Relaxed structures from a DFT study of the In vacancy at the perfect screw dislocation in InP (F-43m)

They can include metastable forms and reference structures, such as a clean host or a free molecule. Learned potentials proposed many of the starting structures, and made any amorphous part.

The defect in the perfect supercell (In287P288, charge +3), relaxed in r2SCAN:
575
Lattice="21.7031 -20.4618 0 21.7031 20.4618 0 0 0 16.707" pbc="T T T"
P 12.06 -11.089 -0.001
In 9.65 -6.824 -0.001
P 38.565 -4.224 0.002
In 4.832 -3.408 -0.001
P 21.703 2.556 0
In 16.879 3.397 -0.001
P 16.881 5.974 0.004
P 24.119 5.966 0.004
In 19.309 6.785 0.007
In 26.533 6.82 0
P 19.327 9.355 0.014
P 26.53 9.377 0.004
In 14.481 9.717 0.033
In 21.744 10.227 0.009
In 28.946 10.228 0
P 21.702 12.787 0.007
P 28.938 12.785 0.001
In 24.131 13.646 0.004
In 17.374 13.805 0.033
P 24.116 16.2 0.001
In 27.762 -6.814 2.045
In 32.559 -0.032 2.047
In 20.503 -17.043 2.087
P 20.502 -14.49 2.084
P 27.727 -14.494 2.084
In 15.677 -13.643 2.084
In 22.913 -13.636 2.082
P 15.677 -11.088 2.084
P 22.918 -11.079 2.079
P 30.139 -11.086 2.081
In 10.856 -10.234 2.088
In 18.088 -10.232 2.083
In 25.326 -10.227 2.076
P 10.851 -7.677 2.088
P 18.089 -7.674 2.083
P 25.352 -7.669 2.063
P 32.533 -7.7 2.054
In 13.264 -6.824 2.086
In 20.497 -6.82 2.08
P 6.029 -4.265 2.088
P 13.261 -4.265 2.085
P 20.493 -4.261 2.082
P 27.729 -4.262 2.067
P 34.986 -4.231 2.055
In 8.443 -3.413 2.086
In 15.672 -3.415 2.084
In 22.9 -3.408 2.078
In 30.121 -3.395 2.078
In 37.414 -3.384 2.139
P 8.438 -0.853 2.085
P 15.672 -0.853 2.084
P 22.904 -0.851 2.083
P 30.142 -0.85 2.069
P 1.204 -0.849 2.087
P 37.381 -0.846 2.085
In 3.622 0.002 2.086
In 10.85 -0.007 2.084
In 18.082 -0.005 2.085
In 25.312 0.003 2.081
In 39.797 0.017 2.096
P 32.564 2.526 2.067
P 3.615 2.559 2.084
P 10.848 2.558 2.084
P 18.084 2.56 2.09
P 25.318 2.559 2.087
P 39.792 2.564 2.086
In 6.027 3.407 2.086
In 13.259 3.395 2.085
In 20.5 3.398 2.091
In 27.729 3.414 2.082
In 34.967 3.404 2.08
P 13.26 5.972 2.086
P 20.504 5.961 2.1
P 27.733 5.969 2.089
P 34.97 5.958 2.083
In 8.429 6.81 2.093
In 15.687 6.759 2.119
In 22.92 6.813 2.094
In 30.148 6.817 2.086
P 22.919 9.375 2.103
P 30.146 9.374 2.089
In 10.839 10.192 2.136
In 18.15 10.189 2.097
In 25.336 10.23 2.095
P 25.32 12.788 2.094
In 27.739 13.64 2.09
In 20.564 13.65 2.123
P 20.496 16.202 2.09
In 22.924 17.06 2.089
P 15.713 9.372 2.166
P 18.11 12.758 2.166
In 34.741 -6.659 2.534
P 21.705 -17.898 4.175
In 24.118 -17.049 4.174
P 16.885 -14.489 4.173
P 24.113 -14.492 4.172
In 19.296 -13.636 4.173
In 26.521 -13.645 4.174
P 12.062 -11.088 4.174
P 19.297 -11.08 4.171
P 26.523 -11.086 4.168
In 14.473 -10.232 4.173
In 21.707 -10.228 4.168
In 28.925 -10.241 4.175
P 14.472 -7.675 4.173
P 21.715 -7.671 4.163
P 28.924 -7.681 4.157
In 9.647 -6.825 4.177
In 16.883 -6.822 4.172
In 24.125 -6.819 4.152
In 31.304 -6.81 4.18
P 9.644 -4.267 4.175
P 16.878 -4.263 4.172
P 24.112 -4.263 4.162
P 31.348 -4.261 4.152
P 38.606 -4.241 4.205
In 4.83 -3.41 4.176
In 12.056 -3.416 4.173
In 19.286 -3.409 4.171
In 26.515 -3.407 4.159
In 33.737 -3.37 4.182
P 4.821 -0.854 4.175
P 12.053 -0.855 4.173
P 26.526 -0.853 4.163
P 19.286 -0.848 4.176
P 33.766 -0.836 4.159
P 41.002 -0.841 4.179
In 0.013 0.012 4.178
In 7.234 -0.007 4.174
In 14.464 -0.009 4.172
In 21.698 -0.002 4.173
In 28.931 0.008 4.161
In 36.18 0.017 4.178
P 7.229 2.553 4.173
P 14.464 2.557 4.174
P 21.702 2.558 4.181
P 28.939 2.559 4.166
P 36.177 2.563 4.172
In 9.638 3.394 4.175
In 16.879 3.391 4.183
In 24.114 3.409 4.177
In 31.354 3.399 4.157
In 38.589 3.421 4.176
P 9.637 5.958 4.176
P 16.889 5.961 4.207
P 24.116 5.968 4.184
P 31.356 5.955 4.168
In 12.046 6.782 4.186
In 19.305 6.805 4.191
In 26.53 6.82 4.178
In 33.765 6.818 4.172
P 12.045 9.352 4.201
P 19.302 9.371 4.207
P 26.529 9.378 4.185
In 14.435 10.189 4.24
In 21.723 10.221 4.193
In 28.945 10.227 4.179
P 14.512 12.76 4.25
P 21.715 12.781 4.211
P 28.934 12.784 4.181
In 24.135 13.645 4.188
In 16.911 13.688 4.24
P 24.114 16.2 4.179
In 19.326 17.075 4.19
P 25.316 -7.675 6.25
P 32.554 -7.677 6.239
P 27.726 -4.261 6.245
P 34.97 -4.26 6.241
In 30.125 -3.397 6.244
P 30.141 -0.847 6.247
In 20.502 -17.044 6.264
P 20.499 -14.49 6.262
P 27.726 -14.498 6.261
In 15.68 -13.635 6.263
In 22.908 -13.639 6.261
P 15.68 -11.081 6.262
P 22.908 -11.083 6.258
P 30.132 -11.091 6.261
In 10.858 -10.236 6.264
In 18.092 -10.228 6.261
In 25.314 -10.232 6.257
In 32.529 -10.238 6.28
P 10.853 -7.678 6.264
P 18.094 -7.671 6.259
In 13.266 -6.824 6.262
In 20.506 -6.82 6.255
In 27.712 -6.814 6.25
In 34.95 -6.808 6.346
P 6.026 -4.267 6.265
P 13.261 -4.265 6.262
P 20.495 -4.262 6.257
In 8.441 -3.416 6.264
In 15.672 -3.413 6.261
In 22.903 -3.412 6.253
In 37.376 -3.382 6.284
P 8.436 -0.857 6.263
P 15.671 -0.852 6.262
P 22.909 -0.854 6.258
P 1.208 -0.85 6.265
P 37.382 -0.839 6.264
In 3.623 0.001 6.264
In 10.848 -0.011 6.262
In 18.08 0.001 6.266
In 25.317 0 6.254
In 32.544 0.017 6.253
In 39.798 0.016 6.267
P 3.615 2.557 6.263
P 10.847 2.551 6.262
P 18.081 2.566 6.278
P 25.323 2.556 6.261
P 32.559 2.563 6.254
P 39.792 2.565 6.263
In 6.026 3.404 6.263
In 13.257 3.392 6.266
In 20.496 3.406 6.27
In 27.733 3.412 6.257
In 34.97 3.419 6.261
P 13.261 5.957 6.27
P 20.497 5.969 6.283
P 27.736 5.967 6.263
P 34.971 5.971 6.262
In 8.429 6.808 6.264
In 15.667 6.807 6.289
In 22.914 6.817 6.275
In 30.153 6.81 6.26
P 15.677 9.375 6.304
P 22.909 9.377 6.286
P 30.15 9.368 6.265
In 18.091 10.228 6.29
In 25.327 10.23 6.274
P 18.09 12.787 6.306
P 25.313 12.787 6.283
In 27.733 13.638 6.271
In 20.508 13.651 6.292
P 20.507 16.202 6.274
In 22.924 17.059 6.27
P 24.112 -14.494 8.35
In 26.52 -13.646 8.349
P 26.518 -11.087 8.346
In 21.706 -10.229 8.35
In 28.918 -10.234 8.344
P 21.71 -7.672 8.347
P 28.924 -7.676 8.333
In 16.885 -6.822 8.348
In 24.118 -6.82 8.346
In 31.314 -6.807 8.307
P 16.879 -4.263 8.348
P 24.109 -4.264 8.341
P 31.339 -4.255 8.325
In 19.288 -3.412 8.346
In 26.511 -3.406 8.334
In 33.736 -3.381 8.309
P 19.29 -0.852 8.35
P 26.525 -0.852 8.342
P 33.76 -0.838 8.336
In 21.701 -0.004 8.347
In 28.929 0.011 8.336
In 36.17 0.021 8.347
P 28.939 2.562 8.345
In 24.117 3.406 8.35
P 9.639 5.96 8.349
P 12.053 9.37 8.349
P 21.704 -17.901 8.352
In 24.116 -17.05 8.351
P 16.885 -14.489 8.351
In 19.296 -13.636 8.351
P 12.063 -11.087 8.353
P 19.297 -11.081 8.35
In 14.474 -10.231 8.352
P 14.473 -7.675 8.35
In 9.65 -6.825 8.353
P 9.644 -4.267 8.352
P 38.59 -4.256 8.352
In 4.828 -3.413 8.355
In 12.057 -3.415 8.351
P 4.82 -0.856 8.353
P 12.054 -0.855 8.351
P 40.999 -0.844 8.352
In 0.009 0.009 8.353
In 7.233 -0.007 8.352
In 14.466 -0.008 8.351
P 7.23 2.553 8.351
P 14.466 2.556 8.354
P 21.705 2.556 8.353
P 36.175 2.568 8.35
In 9.639 3.397 8.35
In 16.871 3.418 8.365
In 31.353 3.406 8.351
In 38.588 3.421 8.351
P 16.869 5.991 8.385
P 24.12 5.964 8.357
P 31.356 5.96 8.353
In 12.043 6.805 8.35
In 19.289 6.821 8.368
In 26.533 6.818 8.353
In 33.766 6.819 8.354
P 19.282 9.385 8.382
P 26.531 9.375 8.358
In 14.453 10.23 8.383
In 21.703 10.232 8.371
In 28.947 10.224 8.353
P 14.467 12.79 8.416
P 21.679 12.79 8.389
P 28.94 12.782 8.355
In 24.105 13.643 8.37
In 16.875 13.657 8.385
P 24.114 16.197 8.358
In 19.302 17.069 8.354
In 20.502 -17.044 10.439
P 20.501 -14.49 10.44
P 27.726 -14.497 10.437
In 15.678 -13.641 10.441
In 22.911 -13.638 10.439
P 15.678 -11.086 10.441
P 22.914 -11.081 10.439
P 30.13 -11.089 10.43
In 10.858 -10.234 10.441
In 18.089 -10.231 10.439
In 25.321 -10.229 10.438
In 32.525 -10.237 10.412
P 10.854 -7.677 10.441
P 18.09 -7.674 10.438
P 25.333 -7.672 10.437
P 32.526 -7.679 10.387
In 13.266 -6.824 10.439
In 20.499 -6.821 10.436
In 27.739 -6.815 10.434
In 34.891 -6.767 10.443
P 6.029 -4.266 10.442
P 13.262 -4.265 10.438
P 20.494 -4.263 10.435
P 27.717 -4.261 10.424
P 34.962 -4.234 10.389
In 8.443 -3.414 10.441
In 15.673 -3.415 10.437
In 22.902 -3.411 10.431
In 30.107 -3.385 10.396
In 37.374 -3.38 10.415
P 1.202 -0.853 10.443
P 8.438 -0.854 10.44
P 15.673 -0.854 10.439
P 22.907 -0.854 10.434
P 30.137 -0.84 10.425
P 37.379 -0.838 10.433
In 3.618 0 10.441
In 10.85 -0.005 10.439
In 18.083 -0.004 10.438
In 25.315 0.001 10.43
In 32.553 -0.01 10.437
In 39.795 0.015 10.435
P 32.561 2.544 10.441
P 3.614 2.556 10.44
P 10.849 2.559 10.44
P 18.086 2.56 10.442
P 25.322 2.557 10.438
P 39.792 2.564 10.439
In 6.024 3.405 10.438
In 13.259 3.402 10.439
In 20.5 3.404 10.441
In 27.732 3.412 10.435
In 34.968 3.409 10.443
P 13.259 5.971 10.438
P 20.502 5.967 10.446
P 27.736 5.967 10.441
P 34.97 5.963 10.443
In 8.428 6.811 10.432
In 22.918 6.814 10.444
In 30.15 6.815 10.441
P 22.913 9.374 10.448
P 30.149 9.372 10.442
In 25.33 10.228 10.446
P 25.321 12.785 10.446
In 27.739 13.638 10.442
P 20.493 16.201 10.443
In 22.915 17.055 10.443
In 15.652 6.854 10.467
P 15.643 9.441 10.508
In 18.074 10.239 10.465
P 18.016 12.798 10.509
In 20.459 13.65 10.47
In 21.708 -20.453 12.53
P 21.703 -17.901 12.529
In 24.117 -17.047 12.528
P 16.882 -14.5 12.529
P 24.119 -14.49 12.528
In 19.293 -13.642 12.528
In 26.527 -13.638 12.526
P 12.061 -11.088 12.53
P 19.295 -11.085 12.528
P 26.538 -11.078 12.527
In 14.472 -10.233 12.528
In 21.704 -10.23 12.526
In 28.941 -10.223 12.52
P 14.471 -7.676 12.528
P 21.709 -7.673 12.525
P 28.972 -7.666 12.528
In 9.65 -6.824 12.529
In 16.882 -6.823 12.526
In 24.117 -6.82 12.522
In 31.358 -6.771 12.455
P 9.646 -4.266 12.529
P 16.878 -4.264 12.526
P 24.108 -4.263 12.52
P 31.31 -4.235 12.491
P 38.582 -4.245 12.506
In 4.83 -3.409 12.53
In 12.058 -3.415 12.527
In 19.288 -3.412 12.524
In 26.51 -3.404 12.512
In 33.717 -3.439 12.458
P 4.822 -0.852 12.529
P 12.055 -0.854 12.526
P 19.289 -0.851 12.526
P 26.521 -0.85 12.52
P 33.766 -0.89 12.532
P 40.991 -0.849 12.526
In 7.235 -0.001 12.528
In 14.466 -0.008 12.526
In 21.7 -0.005 12.523
In 28.925 0.01 12.514
In 36.166 -0.007 12.524
P 36.173 2.543 12.531
P 7.232 2.56 12.527
P 14.466 2.558 12.527
P 21.705 2.555 12.527
P 28.937 2.561 12.524
In 9.64 3.405 12.526
In 16.878 3.397 12.528
In 24.117 3.407 12.526
In 31.351 3.404 12.526
In 38.583 3.409 12.528
P 9.641 5.972 12.523
P 16.889 5.969 12.521
P 24.119 5.965 12.532
P 31.354 5.959 12.53
In 12.047 6.8 12.521
In 19.307 6.81 12.535
In 26.533 6.818 12.53
In 33.764 6.818 12.53
P 12.04 9.375 12.503
P 19.296 9.376 12.537
P 26.532 9.375 12.532
In 21.72 10.219 12.537
In 28.947 10.227 12.53
P 21.708 12.779 12.523
P 28.939 12.784 12.531
In 24.13 13.645 12.532
P 24.115 16.2 12.531
In 19.309 17.069 12.525
In 14.392 10.304 12.576
In 16.79 13.69 12.579
P 14.261 12.938 12.701
P 32.798 -7.524 14.509
P 34.909 -4.547 14.511
In 20.487 -17.063 14.615
P 20.494 -14.504 14.616
P 27.755 -14.467 14.613
In 15.676 -13.643 14.616
In 22.905 -13.644 14.614
P 15.677 -11.088 14.617
P 22.913 -11.086 14.614
P 30.204 -11.018 14.61
In 10.857 -10.234 14.618
In 18.087 -10.232 14.615
In 25.32 -10.23 14.611
In 32.617 -10.157 14.571
P 10.853 -7.677 14.618
P 18.089 -7.675 14.614
P 25.335 -7.673 14.61
In 13.265 -6.824 14.616
In 20.498 -6.821 14.612
In 27.737 -6.813 14.602
P 34.954 -6.816 14.608
P 6.029 -4.264 14.618
P 13.262 -4.265 14.615
P 20.494 -4.263 14.612
P 27.717 -4.26 14.603
In 37.331 -3.494 14.575
In 8.444 -3.413 14.617
In 15.672 -3.415 14.614
In 22.901 -3.41 14.609
In 30.106 -3.386 14.585
P 8.439 -0.853 14.616
P 15.672 -0.853 14.614
P 22.905 -0.853 14.612
P 37.337 -0.932 14.613
P 1.209 -0.846 14.617
P 30.135 -0.842 14.605
In 3.627 0.01 14.616
In 10.851 -0.006 14.614
In 18.083 -0.005 14.615
In 25.312 0.002 14.609
In 32.549 -0.01 14.605
In 39.761 -0.03 14.608
P 32.559 2.541 14.614
P 39.774 2.528 14.615
P 3.626 2.57 14.616
P 10.849 2.559 14.613
P 18.085 2.56 14.618
P 25.32 2.558 14.616
In 6.038 3.427 14.613
In 13.26 3.395 14.615
In 20.502 3.398 14.616
In 27.73 3.412 14.613
In 34.966 3.407 14.616
P 13.261 5.971 14.613
P 20.506 5.961 14.621
P 27.734 5.967 14.618
P 34.969 5.96 14.618
In 15.682 6.775 14.602
In 22.922 6.812 14.623
In 30.148 6.816 14.617
In 8.46 6.859 14.605
P 15.697 9.392 14.594
P 22.92 9.373 14.623
P 30.147 9.373 14.619
In 18.14 10.195 14.648
In 25.337 10.229 14.62
P 18.087 12.766 14.594
P 25.321 12.787 14.622
In 27.74 13.64 14.619
In 20.55 13.652 14.605
P 20.498 16.203 14.617
In 22.927 17.063 14.619
In 31.422 -6.774 16.632
In 33.742 -3.496 16.632
P 21.704 -17.898 16.704
In 24.119 -17.045 16.702
P 16.881 -14.503 16.703
P 24.122 -14.487 16.701
In 19.292 -13.643 16.703
In 26.531 -13.635 16.699
P 19.295 -11.086 16.702
P 26.545 -11.074 16.696
In 14.471 -10.233 16.704
In 21.704 -10.23 16.7
In 28.949 -10.221 16.692
P 14.47 -7.676 16.704
P 21.709 -7.673 16.699
P 29.019 -7.664 16.659
In 16.881 -6.823 16.702
In 24.116 -6.819 16.694
P 9.645 -4.265 16.705
P 16.878 -4.264 16.702
P 24.109 -4.262 16.697
P 31.326 -4.246 16.677
In 12.057 -3.415 16.703
In 19.286 -3.412 16.701
In 26.51 -3.402 16.692
P 4.823 -0.851 16.705
P 12.055 -0.854 16.703
P 19.288 -0.851 16.703
P 33.78 -0.934 16.662
P 26.519 -0.849 16.698
P 40.991 -0.832 16.705
In 0.013 0.013 16.704
In 7.236 -0.001 16.703
In 14.466 -0.009 16.703
In 21.699 -0.003 16.701
In 28.923 0.009 16.694
In 36.167 -0.014 16.695
P 36.172 2.536 16.7
P 7.231 2.561 16.703
P 14.467 2.558 16.704
P 28.936 2.56 16.701
In 9.641 3.398 16.701
In 24.115 3.407 16.705
In 31.349 3.405 16.699
In 38.582 3.405 16.702
P 9.628 5.969 16.702
P 31.353 5.959 16.705
In 12.032 6.772 16.7
In 33.763 6.818 16.705
P 12.017 9.39 16.705
In 19.334 17.096 16.704
